Relaxed point defects in MgSc8Se2S14H6 (C2)

Each is one defect in a periodic cell, named by the atoms that it adds and removes. Nearby atoms may have rearranged, and its site needn't be the most stable one. Unless it was free, the lattice is the bulk crystal's, which may come from another functional.

S in place of one H atom (H11Mg2S29Sc16Se4, charge -2, atomic moments summing to 0.6 μB), loosely relaxed in r2SCAN:
62
Lattice="0 10.6338 0 10.8723 0 -0.0357 -0.1164 0 -10.8996" pbc="T T T"
Mg 10.693 0.105 -10.895
S 9.719 6.57 -9.865
S 4.007 1.476 -9.673
Sc 9.477 4.101 -9.715
Sc 3.703 9.453 -9.657
S 8.146 8.3 -9.574
Se 1.285 4.021 -9.515
S 3.912 6.877 -9.455
S 9.254 1.508 -9.45
Sc 6.675 1.792 -9.355
H 3.034 2.427 -9.433
S 6.827 4.283 -9.424
Sc 1.323 6.701 -9.402
S 1.183 9.342 -9.386
Se 6.253 9.861 -9.302
H 7.465 7.517 -8.698
H 1.895 2.197 -7.344
S 9.3 4.096 -7.028
S 3.693 9.343 -6.96
Sc 9.301 1.451 -6.874
S 6.84 1.748 -6.861
Sc 4.003 6.696 -6.859
S 1.422 6.831 -6.889
Sc 6.61 4.29 -6.74
S 6.548 6.817 -6.68
Sc 1.078 9.311 -6.747
S 1.104 1.364 -6.635
S 4.091 4.222 -6.617
S 9.476 9.626 -6.573
H 10.221 4.951 -6.54
H 4.476 10.285 -6.403
H 0.738 4.808 -4.527
H 6.155 10.224 -4.342
S 9.685 1.411 -4.221
S 6.71 4.212 -4.199
S 4.214 6.704 -4.203
Sc 6.875 6.708 -4.18
S 1.241 9.468 -4.195
Sc 4.231 4.025 -4.087
Sc 9.603 9.363 -4.065
Sc 1.472 1.288 -4.003
S 3.979 1.508 -3.974
S 9.405 6.862 -4.04
S 1.565 3.955 -3.893
S 6.956 9.346 -3.707
H 9.259 2.368 -3.353
H 3.688 7.64 -3.382
H 2.096 7.324 -2.01
H 7.354 2.132 -1.932
Sc 4.047 1.411 -1.459
S 4.013 4.016 -1.453
Se 9.606 4.009 -1.468
S 6.886 6.745 -1.53
Sc 9.479 6.675 -1.534
S 9.459 9.33 -1.47
S 1.46 1.435 -1.424
Se 4.17 9.381 -1.349
Sc 1.395 4.018 -1.239
S 1.262 6.635 -1.207
S 6.671 1.319 -1.098
Sc 6.878 9.238 -0.98
Mg 5.421 5.459 -0.031

Se in place of one Mg atom (H12MgS28Sc16Se5, charge +2), loosely relaxed in r2SCAN:
62
Lattice="0 10.6338 0 10.8723 0 -0.0357 -0.1164 0 -10.8996" pbc="T T T"
Se 10.673 0.025 -10.855
Mg 5.315 5.423 -10.902
S 4.045 1.39 -9.756
Sc 9.372 4.037 -9.713
S 9.52 6.63 -9.734
Sc 3.99 9.398 -9.676
S 6.781 4.031 -9.468
Se 1.158 4.076 -9.538
S 3.826 6.857 -9.48
Se 6.586 9.436 -9.523
S 9.27 1.362 -9.425
Sc 6.631 1.47 -9.394
Sc 1.28 6.673 -9.386
S 1.11 9.38 -9.45
H 8.694 7.47 -9.073
H 3.45 2.279 -8.969
H 1.7 2.3 -7.47
H 7.217 7.697 -7.381
S 9.261 3.963 -7.064
S 3.709 9.387 -7.06
S 6.814 1.576 -6.918
Sc 3.882 6.71 -6.894
S 1.37 6.91 -6.919
Sc 9.285 1.346 -6.774
Sc 6.592 4.097 -6.82
S 1.069 1.398 -6.681
S 4.097 4.253 -6.703
S 6.547 6.759 -6.688
Sc 1.107 9.386 -6.675
H 10.204 4.779 -6.559
S 9.482 9.51 -6.636
H 4.469 10.352 -6.496
H 0.673 4.913 -4.54
H 6.218 10.34 -4.402
S 6.699 4.25 -4.28
S 4.226 6.767 -4.27
S 9.678 1.426 -4.196
Sc 4.197 4.107 -4.155
S 1.231 9.578 -4.196
Sc 1.5 1.439 -4.077
S 3.99 1.594 -4.063
Sc 6.875 6.706 -4.055
Sc 9.615 9.422 -4.147
S 1.531 4.075 -3.929
S 9.383 6.948 -3.948
S 7 9.384 -3.854
H 8.947 2.363 -3.59
H 3.551 7.657 -3.52
H 7.465 2.243 -1.829
H 1.909 7.588 -1.839
Sc 4.069 1.563 -1.573
S 1.538 1.577 -1.546
S 4.001 4.117 -1.511
Sc 9.412 6.659 -1.493
S 6.867 6.835 -1.462
Se 9.583 4.058 -1.423
Se 4.096 9.502 -1.377
Sc 1.412 4.09 -1.287
S 9.45 9.357 -1.302
S 6.674 1.37 -1.17
Sc 6.694 9.371 -1.244
S 1.173 6.7 -1.143

Se in place of one Mg atom (H12MgS28Sc16Se5, charge -2), loosely relaxed in r2SCAN:
62
Lattice="0 10.6338 0 10.8723 0 -0.0357 -0.1164 0 -10.8996" pbc="T T T"
Se 0.194 9.574 -10.585
S 9.455 6.71 -9.816
S 4.303 1.469 -9.739
Sc 9.395 4.128 -9.695
Sc 1.155 7.314 -9.658
Se 1.134 4.488 -9.642
S 3.837 6.922 -9.571
Sc 4.233 9.443 -9.623
Se 6.85 9.466 -9.552
S 6.756 4.123 -9.495
H 8.53 7.677 -9.524
Sc 6.919 1.523 -9.432
S 9.39 1.677 -9.333
S 1.813 9.836 -9.031
H 3.604 2.2 -8.843
H 7.127 7.572 -7.521
H 2.012 2.292 -7.078
S 9.195 4.146 -6.996
Sc 3.713 6.675 -7.039
S 1.268 6.964 -7.043
Sc 9.311 1.503 -6.856
S 6.801 1.567 -6.921
Sc 6.533 4.056 -6.89
S 3.905 9.34 -6.938
S 4.007 4.195 -6.751
S 6.428 6.715 -6.749
Sc 1.207 9.413 -6.601
S 9.593 9.656 -6.647
S 1.119 1.472 -6.491
H 9.632 5.106 -6.152
H 4.873 9.645 -6.054
H 0.744 4.763 -4.783
H 6.14 10.304 -4.535
S 4.129 6.706 -4.372
S 6.609 4.236 -4.34
S 9.646 1.38 -4.199
Sc 4.121 4.035 -4.192
Sc 6.796 6.684 -4.115
S 9.291 6.823 -4.142
Sc 9.592 9.343 -4.13
S 1.253 9.459 -4.081
S 3.969 1.541 -4.02
S 1.48 4.004 -3.952
S 6.917 9.356 -3.97
Sc 1.453 1.334 -3.896
H 3.425 7.56 -3.604
H 9.205 2.267 -3.266
H 1.425 7.615 -2.315
H 7.611 2.289 -1.686
S 3.97 4.154 -1.566
Sc 9.372 6.695 -1.608
S 9.341 9.247 -1.612
Sc 3.999 1.594 -1.507
Se 9.499 4.047 -1.452
S 6.793 6.812 -1.546
S 1.519 1.604 -1.432
S 1.154 6.688 -1.363
Sc 1.327 4.08 -1.299
Sc 6.853 9.395 -1.304
Se 4.204 9.557 -1.322
S 6.698 1.404 -1.216
Mg 5.378 5.442 -0.04

Se in place of one Mg atom (H12MgS28Sc16Se5, charge +1, atomic moments summing to 0.7 μB), loosely relaxed in r2SCAN:
62
Lattice="0 10.6338 0 10.8723 0 -0.0357 -0.1164 0 -10.8996" pbc="T T T"
Mg 5.312 5.42 -10.912
Se 10.519 10.439 -10.7
S 4.056 1.384 -9.76
S 9.542 6.68 -9.756
Sc 9.368 4.075 -9.701
Sc 4.013 9.39 -9.684
Se 1.161 4.079 -9.542
S 3.86 6.843 -9.459
S 1.27 9.319 -9.452
Se 6.622 9.454 -9.525
Sc 6.653 1.503 -9.37
S 9.226 1.513 -9.392
S 6.765 4.071 -9.447
Sc 1.309 6.674 -9.374
H 8.729 7.51 -9.075
H 3.395 2.242 -8.987
H 1.664 2.302 -7.495
H 7.198 7.71 -7.385
S 3.739 9.384 -7.054
S 9.248 4.018 -7.044
S 6.774 1.588 -6.88
Sc 3.881 6.712 -6.875
S 1.374 6.882 -6.895
Sc 9.262 1.38 -6.812
Sc 6.587 4.103 -6.807
S 1.06 1.399 -6.692
S 4.092 4.26 -6.686
S 6.542 6.77 -6.679
Sc 1.118 9.376 -6.727
S 9.492 9.531 -6.685
H 10.134 4.847 -6.468
H 4.486 10.329 -6.448
H 0.764 4.952 -4.603
H 6.205 10.329 -4.422
S 6.69 4.262 -4.269
S 4.218 6.763 -4.255
S 9.678 1.416 -4.224
Sc 9.625 9.404 -4.186
S 1.239 9.564 -4.239
Sc 1.498 1.429 -4.063
S 4 1.584 -4.071
Sc 4.191 4.093 -4.141
Sc 6.868 6.715 -4.052
S 9.372 6.921 -3.996
S 1.531 4.074 -3.941
S 6.999 9.388 -3.871
H 8.969 2.322 -3.542
H 3.551 7.667 -3.515
H 7.485 2.241 -1.79
H 1.895 7.591 -1.834
Sc 4.022 1.546 -1.572
S 1.522 1.574 -1.563
S 3.999 4.108 -1.506
Sc 9.415 6.672 -1.527
S 6.864 6.831 -1.466
Se 9.567 4.071 -1.419
S 9.447 9.316 -1.44
Se 4.13 9.484 -1.383
Sc 1.395 4.051 -1.293
S 6.659 1.378 -1.159
Sc 6.737 9.379 -1.245
S 1.18 6.683 -1.147

Se in place of one Mg atom (H12MgS28Sc16Se5, charge -1, atomic moments summing to 0.7 μB), loosely relaxed in r2SCAN:
62
Lattice="0 10.6338 0 10.8723 0 -0.0357 -0.1164 0 -10.8996" pbc="T T T"
Se 0.065 9.678 -10.568
S 9.429 6.684 -9.797
S 4.283 1.434 -9.708
Sc 9.397 4.088 -9.731
Se 1.134 4.481 -9.627
Sc 4.247 9.421 -9.607
Se 6.84 9.434 -9.563
S 6.765 4.089 -9.508
S 3.812 6.906 -9.543
Sc 1.111 7.233 -9.513
H 8.483 7.622 -9.473
Sc 6.905 1.5 -9.45
S 9.403 1.603 -9.4
S 1.751 9.753 -9.089
H 3.713 2.227 -8.767
H 7.045 7.582 -7.567
H 2.109 2.257 -7.038
S 9.211 4.112 -7.041
Sc 3.753 6.618 -7.015
S 1.284 6.935 -6.969
Sc 9.355 1.482 -6.895
S 6.849 1.551 -6.94
Sc 6.553 4.037 -6.895
S 3.904 9.3 -6.941
S 4.019 4.141 -6.766
S 6.44 6.69 -6.755
S 9.648 9.64 -6.664
S 1.176 1.431 -6.524
Sc 1.256 9.392 -6.535
H 9.775 5.069 -6.279
H 4.835 9.759 -6.086
H 0.777 4.787 -4.816
H 6.118 10.351 -4.473
S 4.127 6.688 -4.369
S 6.616 4.247 -4.35
S 9.656 1.402 -4.24
Sc 4.132 4.026 -4.199
Sc 6.789 6.696 -4.117
S 9.281 6.864 -4.127
Sc 9.576 9.375 -4.144
S 3.966 1.535 -4.001
S 1.49 4.036 -3.959
S 6.906 9.37 -3.986
S 1.248 9.474 -4.044
Sc 1.452 1.365 -3.895
H 3.324 7.516 -3.672
H 9.173 2.304 -3.346
H 1.446 7.737 -2.22
H 7.59 2.259 -1.737
S 3.969 4.172 -1.563
Sc 9.357 6.714 -1.609
S 9.324 9.295 -1.606
Sc 3.991 1.618 -1.491
Se 9.523 4.082 -1.477
S 6.786 6.82 -1.545
S 1.505 1.653 -1.432
Sc 1.347 4.138 -1.304
S 1.144 6.804 -1.286
Sc 6.81 9.393 -1.324
Se 4.173 9.569 -1.294
S 6.68 1.397 -1.227
Mg 5.378 5.445 -0.028

Se in place of one Sc atom (H12Mg2S28Sc15Se5, charge +1), relaxed in r2SCAN:
62
Lattice="0 10.6338 0 10.8723 0 -0.0357 -0.1164 0 -10.8996" pbc="T T T"
Se 9.499 4.02 -9.761
S 9.593 6.679 -9.797
S 4.092 1.394 -9.734
Sc 3.99 9.401 -9.661
Se 6.655 9.497 -9.556
S 9.335 1.616 -9.531
Se 1.116 4.138 -9.523
S 6.75 4.071 -9.46
S 3.865 6.819 -9.459
Sc 6.701 1.526 -9.407
Sc 1.329 6.901 -9.377
S 1.349 9.434 -9.44
H 3.395 2.202 -8.912
H 8.726 7.243 -8.933
H 7.164 7.717 -7.381
H 1.735 2.394 -7.345
S 9.244 4.003 -7.003
S 3.807 9.363 -7.008
Sc 9.307 1.383 -6.87
S 6.821 1.581 -6.917
Sc 3.871 6.708 -6.867
S 1.368 6.902 -6.903
Sc 6.591 4.087 -6.833
Sc 1.154 9.411 -6.794
S 1.092 1.434 -6.654
S 4.081 4.243 -6.676
S 6.534 6.748 -6.687
S 9.521 9.55 -6.742
H 10.136 4.9 -6.54
H 4.612 10.233 -6.37
H 6.151 10.215 -4.591
H 0.682 4.954 -4.522
S 9.621 1.399 -4.267
S 6.673 4.223 -4.269
S 1.212 9.574 -4.253
S 4.214 6.731 -4.243
Sc 9.589 9.376 -4.19
Sc 4.177 4.073 -4.135
Sc 6.871 6.687 -4.06
Sc 1.431 1.398 -4.038
S 3.922 1.578 -4.024
S 9.383 6.852 -4.021
S 1.492 4.062 -3.919
S 6.948 9.349 -3.938
H 8.761 2.251 -3.67
H 3.599 7.663 -3.483
H 1.926 7.602 -1.857
H 7.371 2.333 -1.834
Sc 9.412 6.892 -1.55
Sc 4.002 1.508 -1.536
S 1.437 1.558 -1.465
S 3.984 4.098 -1.482
S 6.873 6.855 -1.479
S 9.419 9.426 -1.528
Se 4.145 9.489 -1.379
Sc 1.433 4.102 -1.298
Se 9.567 4.124 -1.32
Sc 6.801 9.424 -1.279
S 6.624 1.418 -1.188
S 1.177 6.723 -1.161
Mg 0.033 0.112 -0.048
Mg 5.456 5.44 -0.021

Se in place of one Sc atom (H12Mg2S28Sc15Se5, charge +3), loosely relaxed in r2SCAN:
62
Lattice="0 10.6338 0 10.8723 0 -0.0357 -0.1164 0 -10.8996" pbc="T T T"
Mg 5.263 5.557 -10.908
Se 6.154 9.526 -10.06
S 9.507 6.657 -9.799
Sc 9.397 4.035 -9.714
S 4.031 1.493 -9.65
Se 1.172 4.097 -9.591
S 9.21 1.454 -9.53
Sc 6.668 1.658 -9.475
S 6.745 4.161 -9.495
Sc 1.268 6.73 -9.404
S 3.824 6.958 -9.398
S 1.119 9.347 -9.402
Sc 3.543 9.526 -9.294
H 3.359 2.521 -9.078
H 8.824 7.476 -8.976
H 1.837 2.08 -7.453
S 9.276 3.997 -7.062
Sc 9.297 1.346 -6.964
S 6.8 1.602 -6.977
Sc 6.657 4.1 -6.887
S 1.308 6.778 -6.907
Sc 3.8 6.695 -6.836
H 7.52 7.642 -6.844
S 3.718 9.344 -6.798
S 9.408 9.48 -6.759
S 1.087 1.292 -6.663
S 6.544 6.721 -6.679
Sc 1.024 9.271 -6.742
S 4.171 4.256 -6.63
H 10.145 4.882 -6.535
H 4.368 10.301 -6.1
H 0.834 4.725 -4.765
H 6.545 0.201 -4.399
S 9.712 1.373 -4.317
S 4.085 6.599 -4.26
S 6.794 4.265 -4.163
S 1.164 9.402 -4.222
Sc 9.541 9.403 -4.248
S 6.878 9.544 -4.172
Sc 4.114 4.018 -4.109
Se 6.907 6.465 -4.078
S 9.196 6.77 -4.141
Sc 1.512 1.248 -4.038
S 1.52 3.894 -3.957
S 4.036 1.504 -3.928
H 9.068 2.239 -3.505
H 3.796 7.539 -3.377
H 1.783 7.523 -2.094
H 7.453 2.531 -1.774
Sc 7.148 9.564 -1.705
Sc 9.448 6.726 -1.561
S 6.888 6.902 -1.6
S 9.574 9.339 -1.593
S 1.529 1.462 -1.47
S 3.975 4.171 -1.483
Sc 4.073 1.681 -1.435
Se 9.546 4.102 -1.447
S 6.722 1.516 -1.253
Sc 1.327 4.055 -1.31
S 1.187 6.675 -1.234
Se 4.56 9.571 -0.92
Mg 10.858 0.185 -0.077

Se in place of one Sc atom (H12Mg2S28Sc15Se5, charge -1), relaxed in r2SCAN:
62
Lattice="0 10.6338 0 10.8723 0 -0.0357 -0.1164 0 -10.8996" pbc="T T T"
Mg 10.707 0.104 -10.921
Mg 5.258 5.41 -10.887
Se 9.466 4.415 -10.227
S 4.103 1.39 -9.76
Se 1 4.354 -9.659
Sc 3.943 9.4 -9.693
Se 6.544 9.446 -9.606
S 6.652 4.031 -9.475
S 3.787 6.828 -9.502
S 9.473 7.408 -9.503
S 9.26 1.266 -9.398
Sc 6.781 1.482 -9.444
Sc 1.188 7.053 -9.358
H 9.405 8.75 -9.377
S 1.387 9.561 -9.372
H 3.354 2.202 -8.985
H 7.527 7.256 -7.497
H 1.96 2.337 -7.091
S 9.247 4.006 -6.979
Sc 3.948 6.704 -6.957
S 3.889 9.364 -7.01
Sc 9.23 1.384 -6.941
S 6.721 1.467 -6.936
Sc 6.625 3.99 -6.881
S 1.47 6.957 -6.879
S 4.074 4.228 -6.706
S 6.633 6.652 -6.682
Sc 1.225 9.446 -6.69
S 1.082 1.439 -6.603
S 9.626 9.542 -6.58
H 4.845 10.233 -6.616
H 9.49 4.412 -5.717
H 6.244 10.014 -4.734
H 0.659 4.958 -4.561
S 9.589 1.319 -4.266
S 6.672 4.115 -4.267
S 4.311 6.698 -4.305
Sc 4.184 4.056 -4.182
Sc 9.656 9.269 -4.07
S 1.301 9.508 -4.134
Sc 1.367 1.345 -3.994
S 3.859 1.571 -4.022
S 1.489 4.06 -3.989
Sc 6.996 6.576 -4.027
S 6.999 9.232 -3.941
S 9.451 6.791 -3.844
H 3.7 7.619 -3.527
H 8.935 2.129 -3.415
H 1.472 7.651 -2.135
H 7.259 2.288 -1.962
Se 9.522 4.107 -1.649
Sc 3.949 1.493 -1.534
S 3.946 4.091 -1.527
S 9.383 9.382 -1.488
S 1.371 1.589 -1.427
Sc 1.402 4.152 -1.386
S 6.831 6.79 -1.442
Se 4.094 9.479 -1.423
Sc 6.76 9.371 -1.293
S 6.58 1.381 -1.235
S 1.192 6.758 -1.155
Sc 9.392 6.776 -1.156

Se in place of one Sc atom (H12Mg2S28Sc15Se5, charge -3), loosely relaxed in r2SCAN:
62
Lattice="0 10.6338 0 10.8723 0 -0.0357 -0.1164 0 -10.8996" pbc="T T T"
Mg -0.108 0.117 -10.878
Mg 5.379 5.492 -10.875
S 4.144 1.46 -9.732
S 9.652 6.755 -9.685
Sc 4.003 9.451 -9.695
Sc 9.446 4.142 -9.621
Se 6.618 9.634 -9.641
S 9.375 1.568 -9.454
Se 1.245 4.162 -9.451
Sc 6.792 1.615 -9.408
S 6.839 4.148 -9.417
S 3.919 6.892 -9.432
S 1.377 9.452 -9.417
Sc 1.402 6.854 -9.333
H 3.287 2.346 -9.174
H 8.973 7.51 -8.803
H 6.542 7.101 -8.465
H 1.676 2.422 -7.41
S 6.603 6.852 -7.144
S 6.853 1.62 -6.961
S 3.848 9.411 -7.023
Sc 9.311 1.365 -6.874
S 9.267 4.056 -6.936
S 1.442 6.954 -6.886
Sc 4.019 6.721 -6.75
Sc 1.192 9.444 -6.773
S 4.087 4.241 -6.661
Sc 6.594 4.265 -6.692
S 9.565 9.547 -6.721
S 1.104 1.478 -6.633
H 4.67 10.237 -6.351
H 10.131 4.871 -6.303
H 6.676 10.568 -4.365
Se 6.595 5.619 -4.313
S 1.24 9.665 -4.262
S 9.637 1.373 -4.24
S 6.618 3.436 -4.235
S 3.661 6.873 -4.174
H 2.321 6.98 -4.243
Sc 4.215 4.318 -4.1
H 0.581 5.067 -4.106
Sc 9.587 9.261 -4.137
Sc 1.407 1.462 -3.975
S 3.85 1.683 -3.988
S 9.807 6.874 -3.95
S 6.948 9.297 -4.02
S 1.508 4.098 -3.842
H 8.883 2.304 -3.631
H 7.089 2.322 -2.123
H 2.145 7.512 -1.75
Sc 9.456 6.864 -1.559
Sc 4.045 1.494 -1.532
S 9.454 9.44 -1.496
S 1.465 1.544 -1.383
S 4.056 4.113 -1.422
Sc 6.814 9.349 -1.399
Se 4.117 9.481 -1.403
Se 9.658 4.189 -1.321
S 6.678 1.405 -1.217
Sc 1.452 4.106 -1.184
S 6.983 6.912 -1.223
S 1.267 6.729 -1.086

Se in place of one Sc atom (H12Mg2S28Sc15Se5, charge -2, atomic moments summing to 0.7 μB), loosely relaxed in r2SCAN:
62
Lattice="0 10.6338 0 10.8723 0 -0.0357 -0.1164 0 -10.8996" pbc="T T T"
Mg -0.098 0.108 -10.895
Mg 5.349 5.472 -10.862
S 4.169 1.433 -9.753
S 9.636 6.745 -9.725
Sc 4.024 9.435 -9.704
Sc 9.463 4.126 -9.624
Se 6.663 9.533 -9.645
S 9.375 1.552 -9.456
Se 1.248 4.151 -9.465
S 1.396 9.438 -9.452
Sc 6.807 1.53 -9.418
S 6.825 4.102 -9.448
Sc 1.4 6.845 -9.367
S 3.938 6.88 -9.414
H 3.385 2.288 -9.064
H 9.031 7.566 -8.846
H 6.638 7.118 -8.208
H 1.57 2.444 -7.505
S 9.245 4.058 -6.961
S 3.84 9.417 -7.038
Sc 9.325 1.358 -6.868
S 6.833 1.618 -6.943
S 6.587 6.822 -6.894
S 1.4 6.953 -6.924
Sc 6.567 4.193 -6.846
Sc 3.958 6.747 -6.753
Sc 1.174 9.45 -6.819
S 1.105 1.484 -6.671
S 9.543 9.543 -6.742
S 4.102 4.271 -6.622
H 10.045 4.925 -6.308
H 4.643 10.221 -6.317
S 6.694 3.649 -4.271
H 2.214 6.952 -4.327
S 1.236 9.684 -4.307
H 6.64 10.581 -4.33
S 9.64 1.382 -4.246
S 3.553 6.875 -4.179
Sc 9.594 9.271 -4.163
H 0.573 5.071 -4.119
Sc 1.417 1.476 -4.015
S 3.874 1.718 -4.005
Sc 4.182 4.338 -4.05
S 9.814 6.87 -3.984
S 6.955 9.309 -4.026
S 1.492 4.094 -3.851
Se 6.5 5.778 -3.85
H 8.9 2.344 -3.665
H 7.321 2.317 -1.979
H 2.153 7.439 -1.855
Sc 4.033 1.515 -1.557
Sc 9.527 6.853 -1.599
S 9.461 9.422 -1.512
S 1.463 1.527 -1.418
S 4.034 4.109 -1.407
Sc 6.839 9.388 -1.421
Se 4.164 9.504 -1.412
Se 9.636 4.178 -1.329
S 6.966 6.856 -1.314
S 6.678 1.414 -1.215
Sc 1.428 4.079 -1.197
S 1.29 6.707 -1.117

Se in place of one H atom (H11Mg2S28Sc16Se5, charge +1), loosely relaxed in r2SCAN:
62
Lattice="0 10.6338 0 10.8723 0 -0.0357 -0.1164 0 -10.8996" pbc="T T T"
Mg 5.35 5.434 -10.914
S 9.565 6.691 -9.764
S 4.085 1.346 -9.733
Sc 9.365 4.063 -9.667
S 9.297 1.502 -9.456
Se 1.165 4.108 -9.49
Sc 3.921 9.348 -9.517
S 1.334 9.372 -9.496
Se 6.578 9.479 -9.537
Sc 6.73 1.515 -9.395
S 6.758 4.076 -9.43
Sc 1.329 6.759 -9.399
S 3.898 6.81 -9.432
H 3.25 2.243 -9.164
H 8.806 7.583 -9.088
H 1.62 2.383 -7.489
H 7.224 7.605 -7.426
S 9.22 4.033 -7.009
Sc 9.28 1.385 -6.88
S 6.79 1.556 -6.899
Sc 3.895 6.659 -6.851
S 1.39 6.922 -6.903
S 3.766 9.341 -6.924
Sc 1.09 9.414 -6.942
Sc 6.573 4.058 -6.795
S 1.081 1.436 -6.688
S 4.065 4.208 -6.651
S 6.54 6.722 -6.671
S 9.484 9.542 -6.694
H 4.612 10.295 -6.476
H 10.017 4.914 -6.376
H 0.703 4.918 -4.564
H 6.15 10.279 -4.491
S 1.159 9.611 -4.366
S 9.65 1.388 -4.25
S 6.67 4.208 -4.24
S 4.221 6.702 -4.214
Sc 9.501 9.352 -4.151
Sc 1.44 1.503 -4.059
Sc 4.182 4.067 -4.12
Sc 6.871 6.66 -4.052
S 9.375 6.868 -4.056
S 3.932 1.547 -4.002
S 1.517 4.089 -3.879
S 6.905 9.34 -3.885
H 9.014 2.302 -3.485
Se 3.202 8.581 -3.33
H 1.974 7.392 -2.017
H 7.451 2.326 -1.778
Sc 9.472 6.744 -1.551
S 1.465 1.49 -1.485
Sc 4.028 1.603 -1.51
S 3.971 4.109 -1.465
S 6.903 6.848 -1.466
S 9.514 9.361 -1.523
Se 9.545 4.092 -1.393
Se 4.3 9.495 -1.289
S 6.667 1.4 -1.181
Sc 1.331 4.068 -1.207
S 1.2 6.642 -1.151
Sc 6.994 9.403 -1.232
Mg 10.869 0.151 -0.038

Se in place of one H atom (H11Mg2S28Sc16Se5, charge +3), loosely relaxed in r2SCAN:
62
Lattice="0 10.6338 0 10.8723 0 -0.0357 -0.1164 0 -10.8996" pbc="T T T"
Se 6.177 9.584 -9.995
S 9.501 6.683 -9.817
Sc 9.396 4.079 -9.733
Sc 6.707 1.684 -9.589
Se 1.163 4.125 -9.618
S 4.058 1.5 -9.55
S 9.237 1.488 -9.526
S 6.745 4.167 -9.49
Sc 1.239 6.75 -9.413
S 3.802 6.929 -9.44
S 1.149 9.364 -9.36
Sc 3.574 9.467 -9.237
H 8.774 7.464 -8.997
H 3.492 2.565 -8.935
H 7.249 7.62 -7.319
S 6.906 1.596 -7.053
H 2.08 2.194 -7.136
S 9.268 4.054 -7.073
Sc 9.471 1.429 -6.961
Sc 3.759 6.57 -6.898
S 1.27 6.739 -6.908
Sc 6.615 4.16 -6.83
S 3.723 9.211 -6.782
S 4.103 4.102 -6.694
S 6.451 6.745 -6.682
Sc 1.09 9.234 -6.7
S 9.494 9.586 -6.704
S 1.206 1.297 -6.633
H 10.104 4.972 -6.543
H 4.601 10.074 -6.086
Se 5.911 0.623 -4.942
H 0.879 4.625 -4.857
S 9.618 1.343 -4.306
S 6.661 4.18 -4.29
S 4.151 6.648 -4.286
Sc 4.179 4.061 -4.154
Sc 9.599 9.301 -4.188
S 1.232 9.378 -4.167
Sc 6.845 6.648 -4.068
S 9.321 6.827 -4.101
S 6.901 9.333 -4.095
Sc 1.359 1.206 -4.013
S 1.544 3.859 -3.971
S 3.969 1.427 -3.816
H 3.23 7.392 -3.627
H 9.225 2.332 -3.454
H 1.665 7.613 -2.085
H 7.413 2.545 -1.827
Sc 9.433 6.722 -1.607
S 9.589 9.365 -1.554
Sc 7.168 9.49 -1.623
S 1.541 1.49 -1.454
Se 9.538 4.09 -1.47
S 3.968 4.195 -1.497
S 6.874 6.951 -1.524
S 6.696 1.511 -1.319
Sc 4.06 1.744 -1.26
Sc 1.312 4.097 -1.331
S 1.175 6.705 -1.219
Se 4.58 9.624 -0.855
Mg 0.017 0.188 -0.008
Mg 5.407 5.581 -0.027

Se in place of one H atom (H11Mg2S28Sc16Se5, charge -1), relaxed in r2SCAN:
62
Lattice="0 10.6338 0 10.8723 0 -0.0357 -0.1164 0 -10.8996" pbc="T T T"
S 4.116 1.369 -9.982
S 9.566 6.667 -9.778
Sc 9.371 4.037 -9.745
S 9.307 1.486 -9.561
Se 1.162 4.148 -9.575
Se 6.632 9.473 -9.571
Sc 6.733 1.505 -9.491
S 6.766 4.091 -9.505
S 3.891 6.83 -9.488
S 1.322 9.383 -9.464
Sc 3.949 9.404 -9.542
H 3.332 2.274 -9.354
Sc 1.338 6.817 -9.403
H 8.699 7.567 -9.259
H 1.787 2.4 -7.249
H 7.427 7.692 -7.21
S 9.228 4.031 -7.071
Sc 9.269 1.379 -6.987
S 6.803 1.651 -7.037
S 3.809 9.456 -7.001
Sc 6.557 4.138 -6.861
S 1.357 6.872 -6.917
Sc 3.871 6.947 -6.914
Sc 1.26 9.379 -6.83
S 1.015 1.423 -6.729
S 4.09 4.438 -6.698
S 6.577 6.783 -6.683
S 9.563 9.571 -6.683
H 10.15 4.866 -6.553
H 4.676 10.118 -5.133
S 9.443 1.363 -4.32
S 3.59 1.883 -4.332
S 6.608 4.178 -4.29
Se 5.498 0.348 -4.207
Sc 4.121 4.327 -4.165
H 0.479 5.021 -4.245
S 4.243 6.902 -4.239
S 1.247 9.562 -4.239
Sc 1.162 1.377 -4.08
Sc 6.921 6.651 -4.051
S 9.433 6.786 -4.059
Sc 9.613 9.287 -4.143
S 1.409 4.089 -3.954
S 7.038 9.21 -3.902
H 9.066 2.379 -3.499
H 3.863 7.809 -3.289
H 7.429 2.082 -2.067
H 1.925 7.528 -1.954
Sc 4.073 1.301 -1.842
S 4.009 3.983 -1.562
Sc 9.482 6.728 -1.552
S 1.466 1.442 -1.53
Se 9.606 4.068 -1.459
S 6.915 6.719 -1.462
S 9.468 9.307 -1.501
S 6.68 1.318 -1.251
Sc 1.422 3.997 -1.297
Se 4.146 9.328 -1.334
Sc 6.839 9.276 -1.295
S 1.246 6.648 -1.192
Mg 5.385 5.367 -0.059
Mg 0.022 0.069 -0.047
